Relaxed structures: P42/mnm MgF2(100) on R-3c Ba3W2O9(11-20)

6 cells of MgF2(100) on 1 of Ba3W2O9(11-20), with [012] along [1-10-1]; the film is strained by +0.6% and −3.7% in the plane and +1.5% along its normal. The learned potential PET-MAD placed the film on the substrate, for up to three pairs of terminations. DFT then relaxed up to 6 Å on each side of the interface, with the rest of the substrate held and the rest of the film rigid, and the same atoms of each slab alone.

The interface (24 Ba, 96 F, 48 Mg, 72 O and 16 W atoms), relaxed in r2SCAN+rVV10:
256
Lattice="7.4355 0 0 1.1505 10.8538 0 0 0 51.84" pbc="T T F"
O 4.464 1.005 6.733
O 7.255 4.43 6.735
O 2.724 8.14 6.838
Ba 2.149 2.719 6.914
Ba 5.052 6.382 6.9
Ba 7.838 9.904 6.9
O 2.521 5.45 7.493
O 7.627 7.282 7.484
O 5.259 9.002 7.489
O 2.929 10.826 7.497
O 6.897 1.887 7.684
O 4.831 3.538 7.69
W 1.82 6.961 8.217
W 3.626 9.315 8.221
W 4.969 1.579 8.338
W 6.759 3.844 8.339
O 3.739 7.344 8.997
O 1.71 8.93 8.999
O 5.578 0.059 9.161
O 3.359 1.84 9.173
O 0.939 3.585 9.167
O 6.157 5.365 9.163
O 5.867 2.712 9.864
O 1.367 6.413 9.89
O 4.078 9.866 9.894
Ba 0.675 0.909 10.029
Ba 3.624 4.524 10.029
Ba 6.442 8.142 10.061
Ba 4.411 0.922 11.716
Ba 7.317 4.505 11.716
O 5.044 6.389 11.743
Ba 2.722 8.14 11.667
O 7.835 9.892 11.743
O 2.147 2.713 11.909
O 1.874 0.074 12.57
O 7.082 1.836 12.556
O 4.647 3.591 12.556
O 2.419 5.353 12.57
O 7.441 7.348 12.646
O 5.439 8.932 12.646
W 1.238 1.565 13.383
W 3.055 3.862 13.383
W 5.531 6.992 13.383
W 7.348 9.289 13.383
O 3.148 1.922 14.12
O 1.145 3.505 14.12
O 6.167 5.5 14.196
O 3.94 7.263 14.21
O 1.504 9.018 14.21
O 6.712 10.78 14.196
O 6.44 8.14 14.857
O 0.751 0.962 15.023
O 3.542 4.465 15.023
Ba 5.864 2.713 15.099
Ba 1.269 6.349 15.05
Ba 4.175 9.932 15.05
Ba 2.147 2.713 16.717
O 4.469 0.962 16.794
O 7.26 4.465 16.794
Ba 4.986 6.349 16.766
Ba 7.893 9.932 16.766
O 2.722 8.14 16.96
O 2.449 5.5 17.62
O 7.657 7.263 17.607
O 5.222 9.018 17.607
O 2.994 10.78 17.62
O 6.865 1.922 17.697
O 4.863 3.505 17.697
W 4.956 1.565 18.433
W 6.773 3.862 18.433
W 1.813 6.992 18.433
W 3.63 9.289 18.433
O 5.592 0.074 19.247
O 6.137 5.353 19.247
O 3.723 7.348 19.17
O 1.721 8.932 19.17
O 3.364 1.836 19.26
O 0.929 3.591 19.26
O 5.864 2.713 19.907
Ba 0.693 0.922 20.101
Ba 3.6 4.505 20.101
O 1.326 6.389 20.073
Ba 6.44 8.14 20.149
O 4.117 9.892 20.073
Ba 2.764 8.17 21.741
O 7.802 9.887 21.747
Ba 4.392 0.943 21.806
Ba 7.354 4.53 21.798
O 5.068 6.366 21.856
O 2.168 2.761 22.047
O 1.816 0.077 22.67
O 7.097 1.816 22.668
O 7.454 7.368 22.692
O 5.424 8.918 22.708
O 4.612 3.597 22.872
O 2.4 5.354 22.867
W 7.366 9.314 23.409
W 5.553 6.977 23.502
W 1.172 1.478 23.619
W 2.945 3.78 23.568
O 1.571 9.053 24.105
O 6.678 10.831 24.102
O 3.041 1.792 24.184
O 1.027 3.408 24.182
O 6.296 5.489 24.218
O 3.943 7.278 24.244
O 6.472 8.16 24.893
Ba 4.385 9.963 25.043
Ba 5.966 3.046 25.104
Ba 1.409 6.63 25.052
O 0.603 0.829 25.245
O 3.306 4.17 25.367
F 1.515 8.902 26.758
F 6.53 10.764 26.773
F 3.178 1.449 26.868
F 0.683 3.474 26.852
F 5.995 5.141 26.925
F 3.522 7.122 26.927
Mg 8.462 10.773 26.912
Mg 2.6 3.282 27.066
Mg 5.219 6.704 27.711
Mg 4.702 1.22 27.975
Mg 7.559 4.852 28.008
Mg 2.876 8.568 28.023
F 6.618 1.376 28.323
F 4.301 3.115 28.362
F 2.021 4.935 28.381
F 2.578 10.443 28.362
F 7.082 6.688 28.509
F 4.785 8.507 28.515
F 1.636 2.148 29.229
F 4.47 5.718 29.235
F 2.135 7.493 29.343
F 7.309 9.313 29.275
F 3.902 0.268 29.354
F 6.735 3.902 29.37
Mg 2.094 0.446 30.039
Mg 7.311 2.171 30.035
Mg 4.934 3.977 30.066
Mg 2.681 5.778 30.074
Mg 7.793 7.658 30.103
Mg 5.579 9.421 30.102
F 0.343 0.496 30.928
F 5.478 2.252 30.863
F 3.2 4.112 30.935
F 0.889 5.898 30.898
F 3.737 9.539 30.881
F 6.039 7.72 30.96
F 3.488 6.829 31.541
F 2.919 1.415 31.552
F 0.628 3.212 31.555
F 5.761 5.016 31.55
F 1.197 8.632 31.579
F 6.345 10.441 31.586
Mg 4.66 1.264 32.424
Mg 2.373 3.073 32.424
Mg 7.522 4.882 32.424
Mg 5.235 6.691 32.424
Mg 2.949 8.5 32.424
Mg 8.097 10.309 32.424
F 6.378 1.083 33.346
F 4.091 2.891 33.346
F 1.804 4.7 33.346
F 6.953 6.509 33.346
F 4.666 8.318 33.346
F 2.379 10.127 33.346
F 3.802 0.176 33.827
F 1.515 1.985 33.827
F 6.664 3.794 33.827
F 4.377 5.603 33.827
F 2.09 7.412 33.827
F 7.239 9.221 33.827
Mg 2.086 0.36 34.751
Mg 7.235 2.169 34.751
Mg 4.948 3.978 34.751
Mg 2.661 5.787 34.751
Mg 7.81 7.596 34.751
Mg 5.523 9.405 34.751
F 0.37 0.543 35.675
F 5.519 2.352 35.675
F 3.232 4.161 35.675
F 0.945 5.97 35.675
F 6.094 7.779 35.675
F 3.807 9.588 35.675
F 2.942 1.445 36.156
F 0.655 3.254 36.156
F 5.804 5.063 36.156
F 3.517 6.872 36.156
F 1.23 8.681 36.156
F 6.379 10.49 36.156
Mg 4.66 1.264 37.078
Mg 2.373 3.073 37.078
Mg 7.522 4.882 37.078
Mg 5.235 6.691 37.078
Mg 2.949 8.5 37.078
Mg 8.097 10.309 37.078
F 6.378 1.083 38
F 4.091 2.891 38
F 1.804 4.7 38
F 6.953 6.509 38
F 4.666 8.318 38
F 2.379 10.127 38
F 3.802 0.176 38.481
F 1.515 1.985 38.481
F 6.664 3.794 38.481
F 4.377 5.603 38.481
F 2.09 7.412 38.481
F 7.239 9.221 38.481
Mg 2.086 0.36 39.405
Mg 7.235 2.169 39.405
Mg 4.948 3.978 39.405
Mg 2.661 5.787 39.405
Mg 7.81 7.596 39.405
Mg 5.523 9.405 39.405
F 0.359 0.527 40.317
F 5.508 2.336 40.317
F 3.221 4.145 40.317
F 0.934 5.954 40.317
F 6.083 7.763 40.317
F 3.796 9.571 40.317
F 2.929 1.425 40.846
F 0.642 3.234 40.846
F 5.791 5.043 40.846
F 3.504 6.851 40.846
F 1.217 8.661 40.846
F 6.366 10.47 40.846
Mg 4.664 1.268 41.744
Mg 2.377 3.077 41.744
Mg 7.526 4.886 41.744
Mg 5.239 6.695 41.744
Mg 2.953 8.504 41.744
Mg 8.101 10.313 41.744
F 6.413 1.129 42.627
F 4.127 2.938 42.627
F 1.84 4.747 42.627
F 6.989 6.556 42.627
F 4.702 8.365 42.627
F 2.415 10.174 42.627
F 3.876 0.272 43.257
F 1.59 2.081 43.257
F 6.738 3.89 43.257
F 4.452 5.699 43.257
F 2.165 7.508 43.257
F 7.314 9.317 43.257
Mg 2.058 0.323 44.097
Mg 7.207 2.132 44.097
Mg 4.92 3.941 44.097
Mg 2.633 5.75 44.097
Mg 7.782 7.559 44.097
Mg 5.495 9.368 44.097
F 0.534 0.746 45.111
F 5.682 2.555 45.111
F 3.396 4.364 45.111
F 1.109 6.173 45.111
F 6.258 7.982 45.111
F 3.971 9.791 45.111

The strained slab of P42/mnm MgF2(100) alone (96 F and 48 Mg atoms), relaxed in r2SCAN+rVV10:
144
Lattice="7.4355 0 0 1.1505 10.8538 0 0 0 32" pbc="T T F"
F 3.116 1.657 6.827
F 0.828 3.464 6.829
F 5.978 5.275 6.828
F 3.693 7.086 6.827
F 1.405 8.894 6.828
F 6.553 10.701 6.829
Mg 4.655 1.252 7.815
Mg 2.368 3.061 7.815
Mg 7.517 4.87 7.815
Mg 5.231 6.68 7.814
Mg 2.944 8.489 7.814
Mg 8.092 10.297 7.815
F 6.475 1.204 8.654
F 4.189 3.013 8.654
F 1.902 4.822 8.653
F 7.051 6.63 8.654
F 4.764 8.44 8.655
F 2.477 10.249 8.654
F 3.865 0.254 9.292
F 1.579 2.063 9.292
F 6.727 3.872 9.292
F 4.441 5.681 9.291
F 2.154 7.49 9.292
F 7.303 9.299 9.292
Mg 2.114 0.39 10.162
Mg 7.262 2.199 10.162
Mg 4.976 4.008 10.162
Mg 2.689 5.817 10.162
Mg 7.838 7.625 10.162
Mg 5.551 9.434 10.162
F 0.377 0.544 11.065
F 5.525 2.353 11.065
F 3.238 4.162 11.065
F 0.952 5.97 11.064
F 6.101 7.779 11.065
F 3.814 9.589 11.065
F 2.954 1.452 11.604
F 0.667 3.261 11.604
F 5.815 5.07 11.604
F 3.529 6.879 11.604
F 1.242 8.688 11.604
F 6.391 10.497 11.604
Mg 4.682 1.288 12.511
Mg 2.396 3.097 12.511
Mg 7.544 4.906 12.511
Mg 5.258 6.715 12.511
Mg 2.971 8.524 12.511
Mg 8.12 10.333 12.511
F 6.4 1.106 13.432
F 4.113 2.915 13.432
F 1.826 4.724 13.432
F 6.975 6.533 13.432
F 4.688 8.342 13.432
F 2.402 10.151 13.432
F 3.824 0.2 13.913
F 1.537 2.009 13.913
F 6.686 3.818 13.913
F 4.399 5.627 13.913
F 2.113 7.436 13.913
F 7.261 9.245 13.913
Mg 2.108 0.384 14.838
Mg 7.257 2.192 14.838
Mg 4.97 4.002 14.838
Mg 2.683 5.81 14.838
Mg 7.832 7.619 14.838
Mg 5.545 9.428 14.838
F 0.392 0.567 15.762
F 5.541 2.376 15.762
F 3.254 4.185 15.762
F 0.967 5.994 15.762
F 6.116 7.803 15.762
F 3.829 9.611 15.762
F 2.964 1.469 16.243
F 0.677 3.278 16.243
F 5.826 5.087 16.243
F 3.539 6.896 16.243
F 1.253 8.705 16.243
F 6.401 10.514 16.243
Mg 4.682 1.288 17.165
Mg 2.396 3.097 17.165
Mg 7.544 4.906 17.165
Mg 5.258 6.715 17.165
Mg 2.971 8.524 17.165
Mg 8.12 10.333 17.165
F 6.4 1.106 18.087
F 4.113 2.915 18.087
F 1.826 4.724 18.087
F 6.975 6.533 18.087
F 4.688 8.342 18.087
F 2.402 10.151 18.087
F 3.824 0.2 18.568
F 1.537 2.009 18.568
F 6.686 3.818 18.568
F 4.399 5.627 18.568
F 2.113 7.436 18.568
F 7.261 9.245 18.568
Mg 2.108 0.384 19.492
Mg 7.257 2.192 19.492
Mg 4.97 4.002 19.492
Mg 2.683 5.81 19.492
Mg 7.832 7.619 19.492
Mg 5.545 9.428 19.492
F 0.381 0.55 20.404
F 5.53 2.359 20.404
F 3.243 4.168 20.404
F 0.957 5.977 20.404
F 6.105 7.786 20.404
F 3.818 9.595 20.404
F 2.951 1.448 20.933
F 0.664 3.257 20.933
F 5.813 5.066 20.933
F 3.526 6.875 20.933
F 1.24 8.684 20.933
F 6.388 10.493 20.933
Mg 4.686 1.292 21.831
Mg 2.4 3.101 21.831
Mg 7.548 4.91 21.831
Mg 5.262 6.719 21.831
Mg 2.975 8.528 21.831
Mg 8.124 10.337 21.831
F 6.436 1.153 22.714
F 4.149 2.962 22.714
F 1.862 4.771 22.714
F 7.011 6.58 22.714
F 4.724 8.389 22.714
F 2.438 10.197 22.714
F 3.898 0.296 23.343
F 1.612 2.105 23.343
F 6.76 3.914 23.343
F 4.474 5.723 23.343
F 2.187 7.532 23.343
F 7.336 9.341 23.343
Mg 2.08 0.347 24.184
Mg 7.229 2.156 24.184
Mg 4.942 3.965 24.184
Mg 2.655 5.774 24.184
Mg 7.804 7.583 24.184
Mg 5.517 9.392 24.184
F 0.556 0.77 25.198
F 5.705 2.579 25.198
F 3.418 4.388 25.198
F 1.131 6.197 25.198
F 6.28 8.006 25.198
F 3.993 9.815 25.198
